Relaxed structures: amorphous Sn50Si23Al22Zr5 oxide

A learned potential made each cell by melting and quenching, and DFT then relaxed it at 0 K.

A cell of the glass, with its volume free (Al8O66Si8Sn17Zr2), relaxed in r2SCAN+rVV10:
101
Lattice="10.7323 0 0 0 10.7323 0 0 0 10.7323" pbc="T T T"
O 10.376 8.076 0.017
O 9.453 3.583 0.07
O 2.98 5.026 0.238
O 3.396 9.488 0.155
Al 5.808 6.817 0.64
Zr 8.641 8.846 0.582
O 6.47 8.37 0.814
O 4.242 1.123 0.862
O 6.949 2.572 0.904
Sn 5.279 9.941 0.947
O 0.913 0.619 1.016
O 7.137 0.02 1.262
O 0.925 3.936 1.254
O 6.853 5.599 1.363
O 4.329 6.881 1.491
Si 3.625 5.476 1.657
O 9.13 1.672 1.78
Al 9.982 3.355 1.814
Sn 2.62 0.418 2.036
O 4.687 4.26 2.123
O 8.926 7.371 2.132
O 9.669 9.834 2.246
O 4.139 9.966 2.71
Al 10.347 0.707 2.823
O 3.029 2.143 2.817
O 8.936 4.31 2.774
O 2.512 5.501 2.808
Sn 7.433 1.109 2.939
O 0.205 2.432 3.124
Sn 7.926 5.89 3.053
O 0.957 7.931 3.105
Al 10.026 8.362 3.107
Sn 1.816 3.582 3.238
O 5.804 2.118 3.498
O 1.198 0.008 3.561
Si 5.087 3.572 3.598
O 6.557 10.248 3.944
O 6.757 7.134 3.981
O 9.032 0.779 4.191
O 6.262 4.551 4.301
O 0.713 4.885 4.272
Sn 1.741 6.776 4.403
Al 4.841 10.087 4.358
O 3.758 3.724 4.571
O 9.303 8.375 4.702
Sn 7.322 8.63 5.134
O 3.597 0.249 5.258
O 8.588 5.164 5.285
O 3.481 6.3 5.254
O 5.208 8.762 5.469
Sn 1.589 10.319 5.472
O 2.358 8.504 5.579
Si 7.138 4.55 5.722
Al 9.282 0.509 5.943
O 0.283 6.719 5.888
Sn 10.443 4.795 5.991
O 7.298 2.987 6.133
O 10.531 9.91 6.276
O 7.873 10.222 6.446
O 10.04 1.999 6.474
Sn 3.496 4.646 6.464
Al 9.956 8.077 6.514
O 1.588 3.914 6.559
O 1.772 1.105 6.846
O 8.176 7.61 6.766
Sn 3.962 7.824 6.799
O 6.445 5.346 6.962
Sn 3.719 1.053 7.14
O 4.475 2.991 7.078
O 5.646 0.699 7.218
Sn 6.454 2.555 7.833
O 3.684 6.103 7.797
Sn 0.647 2.561 7.857
O 10.037 4.244 7.869
O 5.707 8.241 7.945
O 3.314 9.381 8.032
O 10.508 7.667 8.15
Sn 6.809 10.043 8.216
Sn 7.123 6.846 8.332
O 7.692 1.116 8.674
O 3.265 1.192 9.074
O 7.656 3.635 9.145
O 1.702 3.463 9.333
O 7.816 8.768 9.345
O 10.559 1.596 9.412
Al 9.377 4.718 9.443
O 1.244 10.091 9.432
Si 2.582 9.159 9.5
O 5.252 2.775 9.613
O 8.458 6.156 9.578
Si 0.398 7.306 9.561
O 2.005 7.646 9.602
O 5.547 0.039 9.789
O 5.767 5.932 9.823
Si 4.533 1.357 10.021
O 0.385 5.635 9.967
Si 0.266 0.282 10.265
Zr 8.442 1.774 10.473
Si 1.507 4.49 10.535
O 9.443 10.593 10.507
Sn 6.421 4.191 10.695

A cell of the glass, with its volume free (Al8O66Si8Sn18Zr), relaxed in r2SCAN+rVV10:
101
Lattice="10.7276 0 0 0 10.7276 0 0 0 10.7276" pbc="T T T"
O 9.883 7.802 0.172
Al 2.232 2.667 0.262
Si 2.36 7.744 0.351
Sn 8.421 9.012 0.457
O 5.57 5.16 0.568
Si 10.576 6.461 0.665
O 3.745 6.935 0.778
O 10.182 0.401 0.881
O 2.375 9.261 0.854
Sn 8.359 1.649 1.041
O 6.578 2.597 1.025
O 9.5 3.386 1.028
O 3.943 3.018 1.109
O 2.31 1.078 1.192
O 1.354 6.816 1.205
Sn 3.49 4.977 1.332
O 7.567 10.514 1.404
O 7.312 7.566 1.457
Sn 3.972 10.407 1.508
O 5.179 8.731 1.613
O 1.398 3.847 1.691
O 10.02 5.666 1.956
Si 10.547 4.135 2.071
Sn 1.01 10.675 2.195
Al 5.113 2.505 2.344
O 10.507 9.184 2.546
O 5.301 0.765 2.604
Si 6.325 8.146 2.677
O 8.192 1.596 3.023
O 4.2 5.052 3.169
O 2.822 10.18 3.235
Al 6.928 0.251 3.276
O 6.134 3.602 3.341
O 10.095 3.547 3.482
O 5.978 6.785 3.464
O 6.747 9.294 3.688
O 3.664 2.532 3.779
Si 5.855 5.196 3.835
O 1.03 1.196 3.935
O 9.036 7.615 3.997
Si 10.092 8.824 4.09
O 7.542 5.075 4.397
Sn 7.806 2.994 4.5
Al 0.166 2.562 4.621
O 2.025 5.612 4.586
Sn 2.998 0.87 4.674
O 9.401 10.196 4.651
O 6.652 1.287 4.798
O 0.797 8.503 4.808
Zr 3.305 4.209 5.042
O 5.18 5.069 5.348
O 9.399 2.172 5.48
O 9.99 5.322 5.531
Sn 8.492 6.515 5.533
O 4.508 10.584 5.545
Sn 1.929 7.219 5.698
O 3.964 7.545 5.669
O 1.251 3.322 5.8
Sn 9.454 0.368 6.391
O 3.744 2.417 6.374
O 1.949 0.529 6.529
Sn 5.74 1.407 6.544
Al 4.254 9.132 6.481
O 6.972 3.061 6.62
Al 0.194 4.727 6.842
O 8.585 8.055 6.763
Sn 5.162 6.379 6.994
O 7.578 0.157 7.128
O 3.49 5.195 7.109
O 7.11 5.812 7.093
O 2.556 8.896 7.094
O 10.627 9.635 7.107
O 5.711 8.451 7.22
O 1.041 6.334 7.253
Si 1.409 9.974 7.511
Sn 1.944 2.267 7.609
O 10.583 1.518 7.741
O 9.448 4.182 7.78
Al 7.663 4.251 7.757
Sn 7.505 9.063 8.002
O 4.933 0.431 8.057
O 1.249 4.037 8.172
Sn 2.372 5.685 8.734
O 4.739 6.478 8.974
O 1.43 10.414 9.066
O 5.496 2.688 9.238
O 3.029 1.937 9.314
Si 4.587 1.357 9.372
O 8.913 9.891 9.397
O 7.626 4.325 9.532
O 2.131 7.503 9.512
Sn 10.441 0.609 9.593
Sn 9.795 3.699 9.71
O 8.769 1.858 9.783
O 6.946 8.325 9.794
O 0.656 2.418 10.091
O 10.668 5.454 10.115
O 2.703 4.502 10.297
Al 6.244 3.714 10.451
O 4.789 0.325 10.577
Sn 5.648 7.079 10.688

A cell of the glass, with its volume free (Al8O66Si8Sn17Zr2), relaxed in r2SCAN+rVV10:
101
Lattice="10.9527 0 0 0 10.9527 0 0 0 10.9527" pbc="T T T"
O 1.867 1.27 0.069
O 7.941 10.836 0.057
O 10.832 2.663 0.324
Sn 9.555 4.313 0.427
Sn 6.838 6.921 0.503
O 1.85 7.861 0.557
O 5.012 0.828 0.923
Zr 4.031 4.148 1.039
O 7.694 5.174 0.954
Sn 6.247 10.156 1.1
Sn 3.792 7.703 1.174
O 5.187 6.199 1.341
O 10.126 9.071 1.398
Sn 1.139 6.153 1.534
O 1.921 4.278 1.667
Sn 1.499 2.353 1.805
O 10.128 5.596 1.851
O 4.649 9.266 1.904
O 7.157 8.348 1.963
O 8.725 3.139 2.079
O 5.772 3.382 2.099
O 3.424 2.39 2.153
Al 7.256 4.23 2.397
Al 5.117 1.717 2.511
O 2.903 6.59 2.598
O 6.691 0.52 2.707
O 0.024 1.566 2.784
Al 9.927 9.079 3.084
Si 9.729 2.504 3.271
O 0.702 6.321 3.635
O 9.164 7.578 3.644
Al 7.531 8.224 3.7
O 7.659 5.271 3.76
Sn 9.758 5.668 3.815
O 0.45 9.419 3.815
O 8.385 9.866 3.767
Si 7.679 0.368 4.01
O 10.314 3.765 4.039
O 8.774 1.531 4.119
O 4.908 1.69 4.228
Sn 2.351 6.908 4.598
O 3.912 8.115 4.664
O 6.709 7.675 5.131
O 6.867 0.379 5.397
Si 0.759 9.48 5.392
O 3.028 5.267 5.524
Al 7.207 5.934 5.52
Si 5.389 1.093 5.614
O 5.75 4.961 5.601
O 1.895 10.593 5.554
O 9.156 5.75 5.716
O 1.235 7.982 5.884
O 4.507 10.719 6.053
O 10.317 9.934 6.167
Sn 4.765 8.655 6.304
Si 4.4 5.246 6.367
O 2.028 2.214 6.682
O 10.736 3.635 6.667
O 5.197 2.095 6.831
Si 9.506 4.638 6.879
O 8.11 3.842 7.044
Sn 2.762 0.347 7.142
O 4.508 6.732 7.158
O 7.308 6.279 7.431
Si 1.048 3.113 7.564
O 6.028 8.948 7.843
O 4.347 4.399 7.859
O 3.56 9.377 7.917
Sn 10.218 10.8 7.908
O 8.722 1.131 7.978
O 9.776 5.64 8.156
O 1.226 10.421 8.284
Al 4.629 2.659 8.419
O 1.572 4.417 8.359
O 2.209 7.026 8.518
Sn 7.524 7.89 8.534
O 3.429 1.381 8.728
O 0.4 2.041 8.697
Sn 7.268 4.505 8.705
O 8.802 9.445 8.655
Sn 0.549 6.098 8.918
O 6.326 2.768 9.093
Sn 3.986 6.088 9.071
Al 4.893 9.476 9.3
O 5.615 0.18 9.401
Sn 7.37 1.031 9.369
O 0.079 8.187 9.526
Zr 2.071 8.885 9.498
O 6.072 5.868 9.674
O 8.664 3.618 9.811
O 4.07 7.894 9.978
O 10.476 0.138 10.103
Si 0.417 1.513 10.23
O 8.471 7.353 10.271
O 3.441 10.186 10.334
O 4.137 2.929 10.438
O 6.303 8.736 10.426
Al 3.791 1.009 10.496
Sn 9.539 9.213 10.568
O 0.22 5.44 10.712
O 3.172 5.513 10.763

A cell of the glass, with its volume free (Al6O63Si8Sn17Zr2), relaxed in r2SCAN+rVV10:
96
Lattice="10.7199 0 0 0 10.7199 0 0 0 10.7199" pbc="T T T"
Zr 6.777 0.027 0.148
O 10.068 7.352 0.083
O 3.073 2.923 0.201
Sn 3.269 9.505 0.158
O 10.562 2.279 0.452
Si 4.147 1.903 0.818
Sn 0.543 0.439 0.963
O 3.729 0.383 1.151
O 6.823 4.09 1.181
O 4.346 5.246 1.227
O 3.973 8.027 1.196
O 9.86 4.452 1.257
O 6.449 6.754 1.648
O 6.75 9.531 1.608
O 9.455 10.702 1.62
Sn 10.244 6.35 1.711
O 1.634 9.555 1.69
Si 5.902 5.301 1.781
O 1.389 5.851 1.769
O 7.25 1.241 1.954
Al 10.714 3.073 2.189
Sn 3.073 6.671 2.227
O 4.661 2.452 2.253
Al 7.192 8.101 2.348
O 1.126 1.633 2.455
O 8.868 7.516 2.619
Si 8.7 0.918 2.692
Sn 6.487 2.875 2.765
O 9.228 2.429 2.948
Si 1.655 9.433 3.344
O 6.069 4.811 3.422
O 9.969 5.523 3.735
O 2.237 7.965 3.672
O 0.093 9.633 3.658
O 0.991 3.63 3.754
O 3.711 5.837 3.859
O 2.436 10.66 4.117
O 8.43 0.258 4.168
Al 1.595 1.704 4.156
O 6.984 8.036 4.175
Sn 8.634 6.844 4.522
Si 0.343 4.771 4.731
O 6.483 2.66 4.771
O 3.065 2.077 5.096
O 0.38 1.272 5.42
O 1.118 6.062 5.405
Sn 10.14 10.129 5.424
O 5.705 10.556 5.363
Sn 5.85 4.695 5.529
Sn 3.122 6.76 5.484
O 7.795 5.427 5.595
O 9.68 8.039 5.592
O 3.845 8.738 5.619
Sn 5.82 8.509 5.719
Sn 7.287 1.068 5.764
Zr 3.665 0.14 5.878
O 10.295 3.965 5.897
O 5.223 6.583 5.935
O 3.892 4.445 6.086
O 0.999 9.154 6.35
Si 3.227 3.009 6.475
O 8.542 10.324 6.619
O 8.781 2.197 6.72
Al 0.265 7.426 6.768
Al 0.131 2.395 6.937
O 1.791 3.038 7.131
O 4.393 2.093 7.167
O 6.729 3.932 7.242
Sn 8.755 4.416 7.252
O 9.751 6.222 7.442
O 2.259 6.964 7.35
O 6.409 8.781 7.532
O 2.903 10.608 7.605
O 6.656 1.02 7.765
O 10.676 0.781 8.014
Sn 8.666 0.796 8.332
O 10.463 8.397 8.327
Sn 1.186 9.871 8.291
O 10.144 3.387 8.402
Sn 5.82 2.657 8.622
O 4.611 7.228 8.726
Si 3.007 6.992 8.826
Si 5.867 8.239 8.959
Sn 9.049 7.132 9.168
O 4.955 4.221 9.306
O 8.423 5.124 9.329
O 2.392 8.413 9.411
O 7.183 7.594 9.642
O 7.885 2.223 9.7
O 2.647 5.745 9.747
O 8.31 10.215 9.761
O 5.269 9.5 9.886
O 1.618 10.689 10.106
Sn 9.307 3.553 10.227
O 5.387 1.618 10.429
Al 3.667 4.493 10.404

A cell of the glass, with its volume free (Al8O66Si8Sn17Zr2), relaxed in r2SCAN+rVV10:
101
Lattice="10.7547 0 0 0 10.7547 0 0 0 10.7547" pbc="T T T"
O 0.84 3.563 0.034
O 7.428 6.981 0.244
O 6.866 1.876 0.317
O 8.547 4.262 0.421
Al 6.735 8.878 0.511
O 3.571 10.537 0.526
Si 1.926 10.734 0.486
O 3.517 2.712 0.687
O 1.177 6.391 0.713
Al 3.434 8.61 0.704
O 1.63 9.128 0.665
Sn 10.287 5.215 0.765
O 5.149 8.236 0.797
O 5.138 5.365 0.883
Sn 8.564 2.404 1.117
Zr 5.105 1.177 1.278
Si 4.316 4.064 1.342
O 6.546 10.438 1.405
O 9.064 0.544 1.692
O 1.406 0.79 1.817
Si 8.018 6.922 1.816
Sn 1.626 3.049 1.898
O 2.945 4.711 1.943
O 9.541 6.598 1.952
O 7.79 8.521 1.96
O 3.103 7.43 2.119
O 10.365 2.523 2.253
O 5.31 3.162 2.295
Sn 5.057 6.851 2.284
O 0.556 4.803 2.501
Al 1.9 6.099 2.457
Al 8.018 10.161 2.541
Al 10.575 0.583 2.681
O 6.956 6.121 2.727
O 4.65 0.307 3.023
O 7.908 2.925 2.985
O 9.813 9.661 3.156
O 5.402 8.446 3.623
O 2.236 2.914 3.765
O 4.681 5.648 3.862
Si 5.502 10.035 3.946
Zr 6.403 4.159 4.005
O 7.109 10.548 4.048
Sn 9.524 3.11 4.203
O 0.747 7.881 4.238
O 0.044 1.175 4.319
Si 10.031 8.527 4.307
O 2.066 5.609 4.497
O 8.8 7.524 4.509
O 8.349 4.678 4.741
Si 1.741 3.996 4.85
O 5.936 2.56 5
O 3.361 8.29 5.226
O 0.185 3.893 5.285
Sn 4.858 6.832 5.492
O 5.153 10.454 5.532
O 8.717 1.701 5.571
O 9.965 9.574 5.644
Al 10.077 0.6 5.771
O 6.246 5.371 5.786
Sn 6.822 1.108 5.916
Sn 1.74 7.14 5.87
Sn 8.039 6.374 5.96
O 6.454 7.886 6.051
O 2.522 3.641 6.22
O 2.865 0.919 6.518
Sn 3.466 9.801 6.607
O 10.628 6.781 6.733
O 3.527 6.495 7.033
Si 3.088 2.405 7.086
O 1.614 8.853 7.103
O 4.548 2.988 7.42
O 7.376 10.557 7.375
O 10.522 0.475 7.461
Sn 10.283 8.856 7.5
O 8.474 5.291 7.636
O 8.475 7.958 7.565
O 7.048 2.271 7.704
Sn 6.602 8.699 7.887
O 4.635 9.132 8.016
Al 10.236 5.506 8.081
O 0.087 3.789 8.293
O 2.227 2.436 8.499
Si 5.71 2.836 8.512
O 1.185 6.073 8.681
O 5.971 6.856 8.731
Al 4.151 6.62 8.777
Sn 0.157 1.825 8.875
Sn 1.965 4.305 9.248
Sn 7.323 0.829 9.277
O 5.322 1.43 9.324
O 6.24 4.09 9.353
O 3.719 5.018 9.407
O 10.51 8.843 9.419
Sn 7.522 5.586 9.506
O 9.627 6.011 9.721
O 7.129 9.585 9.703
O 9.148 1.62 9.833
O 3.184 7.752 9.846
O 1.213 0.579 9.968
Sn 1.181 7.663 9.979

A cell of the glass, with its volume free (Al8O66Si8Sn18Zr), relaxed in r2SCAN+rVV10:
101
Lattice="10.8793 0 0 0 10.8793 0 0 0 10.8793" pbc="T T T"
O 2.997 0.945 0.379
O 5.111 2.583 0.466
Al 8.309 4.652 0.477
Sn 9.703 7.961 0.491
O 6.413 8.216 0.537
Al 7.091 1.878 0.564
O 9.554 9.926 0.64
Al 6.379 6.489 0.73
Sn 0.583 3.498 0.776
Al 3.168 10.237 1
O 0.367 1.677 1.371
Si 1.954 6.42 1.351
O 0.72 7.57 1.363
O 9.612 3.889 1.483
O 5.016 5.558 1.51
O 7.05 3.507 1.621
O 4.724 10.027 1.631
Al 5.318 3.833 1.731
O 1.511 4.929 1.734
O 7.785 5.973 1.702
Si 5.887 9.004 1.862
O 8.082 1.275 1.963
O 2.037 10.095 2.346
O 9.096 8.098 2.399
Sn 8.869 10.346 2.464
O 2.75 7.008 2.681
O 6.996 9.768 2.813
O 5.635 7.815 2.917
Sn 8.554 2.96 2.999
Zr 0.88 0.974 3.134
O 2.385 2.25 3.153
Sn 1.046 8.517 3.17
O 4.529 3.66 3.299
O 10.651 10.065 3.342
Sn 4.569 6.308 3.449
Sn 8.363 6.609 3.55
O 9.928 1.839 3.946
Si 3.67 2.489 4.05
O 9.16 4.756 3.979
O 6.446 5.55 4.014
O 10.87 6.986 4.051
O 4.417 1.077 4.293
O 7.166 3.006 4.504
Al 7.194 9.448 4.638
O 8.471 10.68 4.63
O 7.921 7.888 4.961
Si 6.619 4.388 5.147
O 1.83 8.64 5.054
O 0.608 3.629 5.152
O 4.186 7.035 5.192
O 0.738 0.674 5.323
O 5.767 9.943 5.432
Al 9.71 0.751 5.525
O 3.18 2.965 5.571
Si 4.831 0.31 5.682
Sn 9.647 4.069 5.833
Sn 0.937 6.826 5.766
O 5.245 4.407 6.024
O 2.361 5.418 6.021
Si 1.861 3.805 6.118
O 7.77 4.913 6.216
Sn 1.314 10.043 6.463
O 3.469 10.706 6.531
O 5.499 1.445 6.63
O 9.245 2.238 6.599
O 10.567 5.571 6.729
O 10.067 10.381 6.909
Sn 4.181 6.312 7.004
O 0.423 8.168 7.137
Sn 4.72 3.014 7.474
O 1.702 3.338 7.633
O 5.897 6.778 7.792
O 3.305 7.959 7.869
Sn 9.535 8.813 8.025
O 7.755 0.58 8.213
Sn 7.268 5.521 8.238
O 8.842 6.912 8.175
O 6.495 3.521 8.263
O 8.984 4.313 8.348
O 3.828 4.666 8.287
Sn 8.2 2.442 8.419
O 1.755 10.121 8.399
O 1.466 6.042 8.617
Sn 3.756 10.297 8.569
O 5.632 9.894 8.654
Sn 10.374 5.703 8.851
O 4.061 1.64 8.983
Al 2.132 4.348 9.038
O 8.1 9.205 9.314
Si 7.023 10.451 9.282
Sn 1.981 7.914 9.368
O 10.815 8.18 9.623
O 0.421 4.094 9.792
O 6.991 5.455 10.284
O 3.124 9.308 10.346
O 8.174 2.842 10.383
Si 3.723 2.139 10.545
O 2.719 3.419 10.489
O 6.75 0.374 10.645
O 9.581 6.025 10.718
O 2.646 6.612 10.802
